Relaxed structures: P42/n Nb3Si(100) on Pm-3m Sr3BiN(100)

1 cell of Nb3Si(100) on 2 of Sr3BiN(100), with [001] along [001]; the film is strained by +2.1% and +0.3% in the plane and −1.2% along its normal. The learned potential PET-MAD placed the film on the substrate, for up to three pairs of terminations. DFT then relaxed up to 6 Å on each side of the interface, with the rest of the substrate held and the rest of the film rigid, and the same atoms of each slab alone.

The interface (10 Bi, 10 N, 36 Nb, 12 Si and 30 Sr atoms), relaxed in r2SCAN+rVV10:
98
Lattice="0 5.2091 0 -10.4183 0 0 0 0 56" pbc="T T F"
Sr -3.163 0.001 7.397
N -2.515 2.593 7.486
Sr -0.294 2.605 7.516
Bi -10.411 5.207 9.842
Sr -2.956 2.603 9.923
Sr -7.599 2.603 10.007
Bi -5.247 5.207 10.168
Sr -0.031 2.604 12.428
Sr -7.842 0 12.535
Sr -2.582 0 12.526
N -7.813 2.603 12.462
N -2.599 2.602 12.597
Sr -5.191 2.604 12.657
Bi -5.209 0 15.145
Bi 0 0 15.145
Sr -7.814 2.605 15.145
Sr -2.605 2.605 15.145
Sr -7.814 0 17.75
Sr -2.605 0 17.75
N -7.814 2.605 17.75
Sr -5.209 2.605 17.75
N -2.605 2.605 17.75
Sr 0 2.605 17.75
Bi -5.209 0 20.354
Bi 0 0 20.354
Sr -7.814 2.605 20.354
Sr -2.605 2.605 20.354
Sr -7.814 0 22.959
Sr -2.605 0 22.959
N -7.814 2.605 22.959
Sr -5.209 2.605 22.959
N -2.605 2.605 22.959
Sr 0 2.605 22.959
Bi -5.209 0 25.564
Bi 0 0 25.564
Sr -7.814 2.605 25.564
Sr -2.605 2.605 25.564
Sr -0.035 2.606 28.002
Sr -7.814 0.001 28.104
Sr -2.64 0.012 28.228
N -7.841 2.599 28.161
Sr -5.206 2.549 28.252
N -2.604 2.617 28.266
Bi -10.404 0.065 30.474
Sr -8.149 2.675 30.596
Bi -5.338 4.922 30.701
Sr -2.232 2.738 30.836
Sr -5.29 2.091 32.85
Sr -8.218 0.126 33.168
N -8.027 2.757 33.792
Nb -1.972 1.888 34.648
Nb -4.14 4.196 34.721
Nb -9.73 2.788 35.068
Si -0.036 0.188 35.187
Nb -6.89 3.008 35.426
Si -6.147 0.429 35.577
Nb -2.151 4.309 36.179
Nb -3.959 1.724 36.296
Nb -8.398 0.14 36.792
Nb -0.86 1.636 37.285
Si -8.613 2.706 37.37
Nb -5.066 4.229 37.503
Nb -6.35 1.485 38.208
Si -2.799 3.019 38.311
Nb -0.094 4.131 38.387
Nb -2.981 0.394 38.881
Nb -7.425 4.008 39.371
Nb -9.306 1.413 39.519
Si -5.252 0.118 40.093
Nb -4.625 2.747 40.172
Nb -1.587 2.762 40.539
Si -0.962 0.13 40.618
Nb -7.311 1.398 41.202
Nb -9.21 4.006 41.331
Nb -3.244 0.363 41.826
Nb -6.086 4.096 42.292
Si -3.4 3.007 42.427
Nb -10.279 1.494 42.511
Nb -1.137 4.238 43.241
Si -8.018 2.731 43.324
Nb -5.331 1.643 43.46
Nb -8.193 0.17 43.967
Nb -2.167 1.696 44.395
Nb -4.162 4.341 44.53
Si -0.032 0.31 45.244
Nb -9.806 2.918 45.278
Si -6.195 0.441 45.622
Nb -6.826 3.008 45.615
Nb -2.214 4.293 46.178
Nb -3.984 1.712 46.291
Nb -8.392 0.241 46.938
Nb -0.956 1.657 47.281
Nb -5.06 4.308 47.466
Si -8.57 2.814 47.67
Nb -5.947 1.681 48.029
Nb -0.407 4.276 47.992
Si -2.932 3.033 48.509
Nb -3.069 0.419 48.716

The strained slab of P42/n Nb3Si(100) alone (36 Nb and 12 Si atoms), relaxed in r2SCAN+rVV10:
48
Lattice="0 5.2091 0 -10.4183 0 0 0 0 28" pbc="T T F"
Nb -2.005 1.85 7.002
Nb -4.26 4.251 7.043
Si -0.027 0.149 7.361
Nb -9.977 2.735 7.501
Si -6.213 0.521 7.86
Nb -6.768 3.099 8.041
Nb -2.208 4.327 8.454
Nb -3.971 1.685 8.624
Nb -8.469 0.13 9.029
Nb -0.888 1.605 9.604
Si -8.676 2.687 9.685
Nb -5.114 4.237 9.796
Nb -6.414 1.492 10.532
Si -2.835 3.004 10.61
Nb -0.138 4.108 10.718
Nb -3.007 0.368 11.2
Nb -7.46 4.003 11.65
Nb -9.339 1.387 11.83
Si -5.293 0.112 12.404
Nb -4.665 2.741 12.483
Si -1.003 0.124 12.929
Nb -1.628 2.756 12.85
Nb -7.352 1.393 13.513
Nb -9.251 4 13.642
Nb -3.285 0.358 14.136
Nb -6.127 4.09 14.603
Si -3.441 3.002 14.738
Nb -10.319 1.488 14.822
Si -8.059 2.725 15.635
Nb -1.177 4.232 15.552
Nb -5.372 1.637 15.771
Nb -8.233 0.164 16.278
Nb -2.208 1.69 16.706
Nb -4.202 4.336 16.841
Si -0.073 0.304 17.555
Nb -9.847 2.912 17.589
Si -6.235 0.435 17.933
Nb -6.866 3.002 17.926
Nb -2.254 4.287 18.489
Nb -4.025 1.706 18.602
Nb -8.432 0.235 19.248
Nb -0.997 1.651 19.592
Nb -5.101 4.302 19.777
Si -8.61 2.808 19.981
Nb -5.987 1.675 20.34
Nb -0.447 4.27 20.302
Si -2.972 3.027 20.82
Nb -3.109 0.413 21.027

The interface (10 Bi, 10 N, 36 Nb, 12 Si and 30 Sr atoms), relaxed in r2SCAN+rVV10:
98
Lattice="0 5.2091 0 -10.4183 0 0 0 0 56" pbc="T T F"
Sr -3.163 0.001 7.464
N -2.515 2.593 7.553
Sr -0.294 2.605 7.583
Bi -10.411 5.207 9.909
Sr -2.956 2.603 9.99
Sr -7.599 2.603 10.074
Bi -5.247 5.207 10.235
N -7.813 2.603 12.529
Sr -0.031 2.604 12.495
Sr -7.842 0 12.602
Sr -2.582 0 12.594
Sr -5.191 2.604 12.725
N -2.599 2.602 12.664
Bi -5.209 0 15.213
Bi 0 0 15.213
Sr -7.814 2.605 15.213
Sr -2.605 2.605 15.213
Sr -7.814 0 17.817
Sr -2.605 0 17.817
N -7.814 2.605 17.817
Sr -5.209 2.605 17.817
N -2.605 2.605 17.817
Sr 0 2.605 17.817
Bi -5.209 0 20.422
Bi 0 0 20.422
Sr -7.814 2.605 20.422
Sr -2.605 2.605 20.422
Sr -7.814 0 23.026
Sr -2.605 0 23.026
N -7.814 2.605 23.026
Sr -5.209 2.605 23.026
N -2.605 2.605 23.026
Sr 0 2.605 23.026
Bi -5.209 0 25.631
Bi 0 0 25.631
Sr -7.814 2.605 25.631
Sr -2.605 2.605 25.631
Sr -0.021 2.607 28.081
N -7.814 2.596 28.182
Sr -7.769 5.201 28.168
Sr -2.619 0.013 28.284
Sr -5.186 2.587 28.344
N -2.567 2.619 28.326
Bi -0.02 0.068 30.687
Sr -8.148 2.575 30.653
Bi -5.159 5.112 30.766
Sr -2.291 2.677 30.883
Sr -7.856 5.069 32.944
N -7.676 2.439 33.114
Sr -5.2 2.405 33.149
Nb -0.593 1.057 34.406
Si -0.422 3.632 34.792
Nb -8.301 2.477 34.885
Nb -3.681 5.006 35.234
Nb -2.608 2.39 35.726
Si -6.282 3.993 35.729
Nb -9.031 5.051 36.054
Nb -6.009 1.326 36.377
Nb -1.586 4.965 36.936
Nb -10.194 2.379 37.08
Si -3.771 1.079 37.63
Nb -4.401 3.708 37.68
Si -8.048 1.148 38.102
Nb -7.419 3.763 38.074
Nb -1.733 2.362 38.752
Nb -10.196 4.983 38.884
Nb -5.775 1.337 39.322
Nb -2.922 5.075 39.819
Nb -9.148 2.472 40.038
Si -5.608 3.986 39.954
Nb -7.871 0.007 40.769
Si -0.99 3.709 40.851
Nb -3.677 2.621 40.987
Nb -0.841 1.14 41.453
Nb -6.807 2.709 41.943
Nb -4.905 0.111 42.076
Si -8.975 1.375 42.66
Nb -9.599 3.953 42.741
Nb -2.215 3.973 43.109
Si -2.846 1.391 43.187
Nb -6.909 0.117 43.77
Nb -5.024 2.708 43.935
Nb -0.558 1.145 44.367
Nb -8.129 2.608 44.865
Si -0.391 3.715 44.963
Nb -3.95 0 45.076
Nb -2.659 2.466 45.784
Si -6.23 4.011 45.904
Nb -8.862 5.11 45.98
Nb -6.011 1.36 46.567
Nb -1.524 5.02 46.947
Nb -10.157 2.413 47.103
Nb -4.311 3.622 47.564
Si -3.763 1.002 47.765
Nb -7.579 3.959 48.069
Si -7.992 1.327 48.225
Nb -1.761 2.474 48.53
Nb -10.046 4.98 48.618

The strained slab of P42/n Nb3Si(100) alone (36 Nb and 12 Si atoms), relaxed in r2SCAN+rVV10:
48
Lattice="0 5.2091 0 -10.4183 0 0 0 0 28" pbc="T T F"
Nb -0.656 1.057 6.982
Si -0.451 3.63 7.148
Nb -8.421 2.43 7.747
Nb -3.728 5.026 7.693
Si -6.267 3.977 8.026
Nb -2.641 2.401 8.187
Nb -8.958 5.029 8.408
Nb -5.968 1.326 8.729
Nb -1.598 4.986 9.355
Nb -10.239 2.414 9.525
Si -3.791 1.08 10.07
Nb -4.43 3.719 10.069
Si -8.041 1.177 10.434
Nb -7.406 3.759 10.451
Nb -1.732 2.356 11.169
Nb -10.183 5 11.299
Nb -5.798 1.337 11.737
Nb -2.923 5.073 12.23
Nb -9.149 2.471 12.449
Si -5.609 3.985 12.364
Nb -7.872 0.006 13.179
Si -0.991 3.708 13.262
Nb -3.678 2.62 13.398
Nb -0.842 1.139 13.863
Nb -6.808 2.707 14.353
Nb -4.906 0.109 14.486
Si -8.976 1.374 15.07
Nb -9.6 3.951 15.151
Nb -2.216 3.971 15.519
Si -2.848 1.389 15.598
Nb -6.91 0.116 16.181
Nb -5.025 2.707 16.346
Nb -0.559 1.144 16.778
Nb -8.13 2.606 17.275
Si -0.392 3.713 17.373
Nb -3.951 5.207 17.486
Nb -2.66 2.465 18.194
Si -6.231 4.01 18.314
Nb -8.863 5.108 18.391
Nb -6.012 1.359 18.977
Nb -1.526 5.018 19.357
Nb -10.158 2.412 19.514
Nb -4.312 3.621 19.974
Si -3.764 1 20.175
Nb -7.58 3.958 20.48
Si -7.994 1.325 20.635
Nb -1.762 2.472 20.941
Nb -10.047 4.978 21.028

The interface (10 Bi, 10 N, 36 Nb, 12 Si and 30 Sr atoms), relaxed in r2SCAN+rVV10:
98
Lattice="0 5.2091 0 -10.4183 0 0 0 0 56" pbc="T T F"
Sr -3.163 0.001 7.304
N -2.515 2.593 7.393
Sr -0.294 2.605 7.423
Bi -10.411 5.207 9.749
Sr -2.956 2.603 9.83
Sr -7.599 2.603 9.914
Bi -5.247 5.207 10.075
Sr -0.031 2.604 12.335
Sr -7.842 0 12.442
Sr -2.582 0 12.434
N -7.813 2.603 12.369
N -2.599 2.602 12.504
Sr -5.191 2.604 12.565
Bi -5.209 0 15.052
Bi 0 0 15.052
Sr -7.814 2.605 15.052
Sr -2.605 2.605 15.052
Sr -7.814 0 17.657
Sr -2.605 0 17.657
N -7.814 2.605 17.657
Sr -5.209 2.605 17.657
N -2.605 2.605 17.657
Sr 0 2.605 17.657
Bi -5.209 0 20.261
Bi 0 0 20.261
Sr -7.814 2.605 20.261
Sr -2.605 2.605 20.261
Sr -7.814 0 22.866
Sr -2.605 0 22.866
N -7.814 2.605 22.866
Sr -5.209 2.605 22.866
N -2.605 2.605 22.866
Sr 0 2.605 22.866
Bi -5.209 0 25.471
Bi 0 0 25.471
Sr -7.814 2.605 25.471
Sr -2.605 2.605 25.471
Sr -0.007 2.61 27.906
Sr -7.797 0.002 28.007
N -7.825 2.609 28.057
Sr -2.617 0.01 28.153
Sr -5.192 2.613 28.183
N -2.578 2.616 28.18
Bi -10.34 0.014 30.445
Sr -8.117 2.588 30.514
Bi -5.352 0.016 30.598
Sr -2.141 2.634 30.749
Sr -5.137 2.608 32.788
Sr -7.897 5.144 33.047
N -8.209 2.522 33.536
Si -2.393 3.276 34.007
Nb -10.08 2.368 34.386
Nb -2.648 0.705 34.724
Nb -7.279 2.513 35.364
Si -5.137 0.899 35.641
Nb -9.587 4.831 35.563
Nb -4.51 3.48 35.896
Nb -1.539 3.704 36.42
Si -0.915 1.179 36.512
Nb -7.178 4.965 36.915
Nb -9.129 2.328 37.195
Nb -3.222 0.785 37.542
Nb -5.943 2.218 38.037
Si -3.36 3.343 38.204
Nb -10.182 4.889 38.345
Nb -1.083 2.131 39.055
Si -7.859 3.65 39.084
Nb -5.245 4.708 39.251
Nb -8.059 0.994 39.702
Nb -2.099 4.622 40.186
Nb -3.995 2.01 40.325
Si -10.351 0.735 40.908
Nb -9.723 3.364 40.987
Si -6.061 0.748 41.434
Nb -6.686 3.379 41.355
Nb -1.991 2.016 42.017
Nb -3.89 4.623 42.147
Nb -8.343 0.981 42.641
Nb -0.766 4.713 43.107
Si -8.499 3.625 43.242
Nb -4.959 2.111 43.326
Nb -6.243 4.86 44.03
Si -2.692 3.356 44.138
Nb -0.017 2.239 44.268
Nb -2.85 0.806 44.789
Nb -7.326 2.342 45.244
Nb -9.183 4.938 45.373
Si -5.156 1.021 45.934
Nb -4.515 3.584 46.017
Si -0.866 0.951 46.481
Nb -1.5 3.54 46.45
Nb -7.102 4.895 47.08
Nb -9.125 2.337 47.153
Nb -3.188 0.852 47.676
Nb -6.095 2.438 47.904
Nb -9.868 4.835 48.201
Si -3.402 3.401 48.387
Nb -0.949 2.298 48.733

The strained slab of P42/n Nb3Si(100) alone (36 Nb and 12 Si atoms), relaxed in r2SCAN+rVV10:
48
Lattice="0 5.2091 0 -10.4183 0 0 0 0 28" pbc="T T F"
Si -2.526 3.422 6.664
Nb -0.028 2.542 7.122
Nb -2.679 0.87 7.38
Nb -7.252 2.564 8.006
Nb -9.377 4.864 7.994
Si -5.141 0.899 8.338
Nb -4.481 3.469 8.446
Si -0.829 1.099 9.109
Nb -1.507 3.682 9.054
Nb -7.261 4.974 9.536
Nb -9.078 2.378 9.761
Nb -3.162 0.832 10.171
Nb -5.955 2.266 10.611
Si -3.377 3.376 10.809
Nb -10.147 4.907 10.959
Nb -1.068 2.158 11.665
Si -7.867 3.67 11.707
Nb -5.256 4.767 11.828
Nb -8.059 1.026 12.309
Nb -2.099 4.654 12.793
Nb -3.995 2.041 12.932
Si -10.351 0.767 13.515
Nb -9.724 3.396 13.595
Si -6.061 0.779 14.041
Nb -6.686 3.411 13.962
Nb -1.992 2.047 14.624
Nb -3.891 4.655 14.754
Nb -8.343 1.012 15.248
Nb -0.766 4.745 15.715
Si -8.499 3.656 15.849
Nb -4.959 2.143 15.934
Nb -6.244 4.892 16.637
Si -2.693 3.388 16.746
Nb -0.017 2.271 16.876
Nb -2.85 0.838 17.396
Nb -7.326 2.373 17.851
Nb -9.183 4.97 17.98
Si -5.156 1.053 18.541
Nb -4.515 3.616 18.624
Si -0.866 0.983 19.088
Nb -1.501 3.572 19.058
Nb -7.103 4.927 19.687
Nb -9.125 2.369 19.761
Nb -3.189 0.884 20.284
Nb -6.095 2.47 20.511
Nb -9.869 4.867 20.808
Si -3.402 3.432 20.994
Nb -0.949 2.33 21.34
